Relaxed structures: Fm-3m Au(100) on P42/m PdS(100)

10 cells of Au(100) on 2 of PdS(100), with [01-3] along [010]; the film is strained by +1.8% and −0.8% in the plane and −0.8% along its normal. The learned potential PET-MAD placed the film on the substrate, for up to three pairs of terminations. DFT then relaxed up to 6 Å on each side of the interface, with the rest of the substrate held and the rest of the film rigid, and the same atoms of each slab alone.

The interface (Au60Pd64S64), relaxed in r2SCAN+rVV10:
188
Lattice="6.4478 0 0 0 13.2309 0 0 0 50.4" pbc="T T F"
Pd 0.445 0.19 7.075
Pd 0.434 6.421 7.078
S 5.369 8.333 7.194
Pd 0.586 9.925 7.216
S 5.37 11.517 7.196
S 5.455 2.212 7.26
S 5.452 4.412 7.263
Pd 3.52 9.923 7.466
Pd 3.39 3.311 7.59
S 2 8.108 7.872
S 2 11.739 7.883
S 2.003 1.581 8.088
S 2.001 5.037 8.094
Pd 3.266 0.011 9.24
Pd 3.263 6.608 9.24
Pd 0.022 8.232 9.347
Pd 0.021 11.616 9.349
Pd 0.041 1.827 9.367
Pd 0.035 4.789 9.371
S 4.454 1.521 10.541
S 4.448 5.099 10.541
S 4.462 8.118 10.531
S 4.459 11.731 10.53
Pd 3.03 9.923 10.94
Pd 3.024 3.308 10.998
S 1.265 1.789 11.335
S 1.263 4.827 11.336
S 1.263 8.405 11.304
S 1.262 11.443 11.306
Pd 4.787 0 12.329
Pd 4.787 6.615 12.329
Pd 0 3.308 12.531
Pd 0 9.923 12.531
Pd 1.661 0 12.733
Pd 1.661 6.615 12.733
S 5.201 1.793 13.771
S 5.201 4.823 13.771
S 5.201 8.408 13.771
S 5.201 11.438 13.771
Pd 3.426 3.308 14.094
Pd 3.426 9.923 14.094
S 1.984 1.515 14.507
S 1.984 5.1 14.507
S 1.984 8.13 14.507
S 1.984 11.716 14.507
Pd 3.224 0 15.755
Pd 0 1.654 15.755
Pd 0 4.962 15.755
Pd 3.224 6.615 15.755
Pd 0 8.269 15.755
Pd 0 11.577 15.755
S 4.464 1.515 17.002
S 4.464 5.1 17.002
S 4.464 8.13 17.002
S 4.464 11.716 17.002
Pd 3.022 3.308 17.415
Pd 3.022 9.923 17.415
S 1.247 1.793 17.738
S 1.247 4.823 17.738
S 1.247 8.408 17.738
S 1.247 11.438 17.738
Pd 4.787 0 18.776
Pd 4.787 6.615 18.776
Pd 0 3.308 18.979
Pd 0 9.923 18.979
Pd 1.661 0 19.181
Pd 1.661 6.615 19.181
S 5.201 1.793 20.219
S 5.201 4.823 20.219
S 5.201 8.408 20.219
S 5.201 11.438 20.219
Pd 3.426 3.308 20.542
Pd 3.426 9.923 20.542
S 1.984 1.515 20.955
S 1.984 5.1 20.955
S 1.984 8.13 20.955
S 1.984 11.716 20.955
Pd 3.224 0 22.203
Pd 0 1.654 22.203
Pd 0 4.962 22.203
Pd 3.224 6.615 22.203
Pd 0 8.269 22.203
Pd 0 11.577 22.203
S 4.464 1.515 23.45
S 4.464 5.1 23.45
S 4.464 8.13 23.45
S 4.464 11.716 23.45
Pd 3.022 3.308 23.863
Pd 3.022 9.923 23.863
S 1.247 1.793 24.186
S 1.247 4.823 24.186
S 1.247 8.408 24.186
S 1.247 11.438 24.186
Pd 4.787 0 25.224
Pd 4.787 6.615 25.224
Pd 0 3.308 25.426
Pd 0 9.923 25.426
Pd 1.661 0 25.628
Pd 1.661 6.615 25.628
S 5.183 1.796 26.628
S 5.191 8.404 26.633
S 5.199 4.835 26.666
S 5.202 11.459 26.666
Pd 3.425 3.32 26.993
Pd 3.438 9.935 26.981
S 1.985 1.511 27.396
S 1.995 5.125 27.439
S 2.017 8.138 27.393
S 1.988 11.705 27.439
Pd 6.426 1.672 28.579
Pd 0.012 8.383 28.583
Pd 3.162 0.013 28.738
Pd 6.436 4.982 28.655
Pd 3.201 6.649 28.734
Pd 6.42 11.468 28.666
S 4.442 1.674 29.808
S 4.525 8.223 29.866
S 4.485 5.098 29.975
S 4.511 11.774 29.96
Pd 2.95 3.366 30.382
Pd 3.156 9.971 30.416
S 1.292 1.628 30.647
S 1.157 8.786 30.583
S 1.215 4.982 30.72
S 0.989 10.882 30.724
Pd 6.006 3.256 30.915
Pd 5.408 0.231 31.377
Pd 5.37 6.75 31.472
Au 1.135 0.913 33.071
Au 1.062 7.623 33.112
Au 4.959 8.873 33.146
Au 6.267 11.484 33.088
Au 4.953 2.21 33.233
Au 2.488 3.546 33.181
Au 6.326 4.895 33.174
Au 3.498 6.199 33.25
Au 2.505 10.175 33.23
Au 3.61 12.765 33.221
Au 5.683 0.242 35.163
Au 3.046 1.562 35.191
Au 0.511 2.9 35.168
Au 4.392 4.234 35.18
Au 1.732 5.548 35.226
Au 5.638 6.869 35.153
Au 3.034 8.193 35.201
Au 0.484 9.544 35.163
Au 4.409 10.845 35.198
Au 1.747 12.174 35.179
Au 1.146 0.928 37.229
Au 5.013 2.225 37.198
Au 2.447 3.57 37.215
Au 6.292 4.878 37.231
Au 3.721 6.216 37.211
Au 1.129 7.549 37.228
Au 5.01 8.841 37.206
Au 2.442 10.195 37.206
Au 6.308 11.499 37.233
Au 3.729 12.827 37.21
Au 5.659 0.256 39.243
Au 3.08 1.579 39.243
Au 0.501 2.902 39.243
Au 4.369 4.226 39.243
Au 1.79 5.549 39.243
Au 5.659 6.872 39.243
Au 3.08 8.195 39.243
Au 0.501 9.518 39.243
Au 4.369 10.841 39.243
Au 1.79 12.164 39.243
Au 1.141 0.91 41.292
Au 5.01 2.233 41.292
Au 2.431 3.556 41.292
Au 6.3 4.879 41.292
Au 3.72 6.202 41.292
Au 1.141 7.525 41.292
Au 5.01 8.848 41.292
Au 2.431 10.171 41.292
Au 6.3 11.495 41.292
Au 3.72 12.818 41.292
Au 5.656 0.249 43.311
Au 3.077 1.572 43.311
Au 0.498 2.895 43.311
Au 4.366 4.218 43.311
Au 1.787 5.541 43.311
Au 5.656 6.864 43.311
Au 3.077 8.187 43.311
Au 0.498 9.51 43.311
Au 4.366 10.834 43.311
Au 1.787 12.157 43.311

The strained slab of Fm-3m Au(100) alone (Au60), relaxed in r2SCAN+rVV10:
60
Lattice="6.4478 0 0 0 13.2309 0 0 0 24" pbc="T T F"
Au 1.182 0.922 6.963
Au 5.051 2.245 6.963
Au 2.472 3.568 6.963
Au 6.34 4.891 6.963
Au 3.761 6.214 6.963
Au 1.182 7.537 6.963
Au 5.051 8.86 6.963
Au 2.472 10.183 6.963
Au 6.34 11.506 6.963
Au 3.761 12.829 6.963
Au 5.695 0.261 8.959
Au 3.116 1.584 8.959
Au 0.537 2.907 8.959
Au 4.405 4.23 8.959
Au 1.826 5.553 8.959
Au 5.695 6.876 8.959
Au 3.116 8.199 8.959
Au 0.537 9.522 8.959
Au 4.405 10.845 8.959
Au 1.826 12.168 8.959
Au 1.181 0.923 10.99
Au 5.05 2.246 10.99
Au 2.471 3.569 10.99
Au 6.34 4.892 10.99
Au 3.76 6.215 10.99
Au 1.181 7.538 10.99
Au 5.05 8.861 10.99
Au 2.471 10.185 10.99
Au 6.34 11.508 10.99
Au 3.76 12.831 10.99
Au 5.695 0.262 13.018
Au 3.116 1.585 13.018
Au 0.537 2.908 13.018
Au 4.406 4.231 13.018
Au 1.827 5.554 13.018
Au 5.695 6.877 13.018
Au 3.116 8.2 13.018
Au 0.537 9.523 13.018
Au 4.406 10.846 13.018
Au 1.827 12.169 13.018
Au 1.177 0.915 15.067
Au 5.046 2.238 15.067
Au 2.467 3.561 15.067
Au 6.336 4.884 15.067
Au 3.757 6.207 15.067
Au 1.177 7.53 15.067
Au 5.046 8.854 15.067
Au 2.467 10.177 15.067
Au 6.336 11.5 15.067
Au 3.757 12.823 15.067
Au 5.692 0.254 17.086
Au 3.113 1.577 17.086
Au 0.534 2.9 17.086
Au 4.403 4.223 17.086
Au 1.823 5.546 17.086
Au 5.692 6.869 17.086
Au 3.113 8.192 17.086
Au 0.534 9.515 17.086
Au 4.403 10.839 17.086
Au 1.823 12.162 17.086
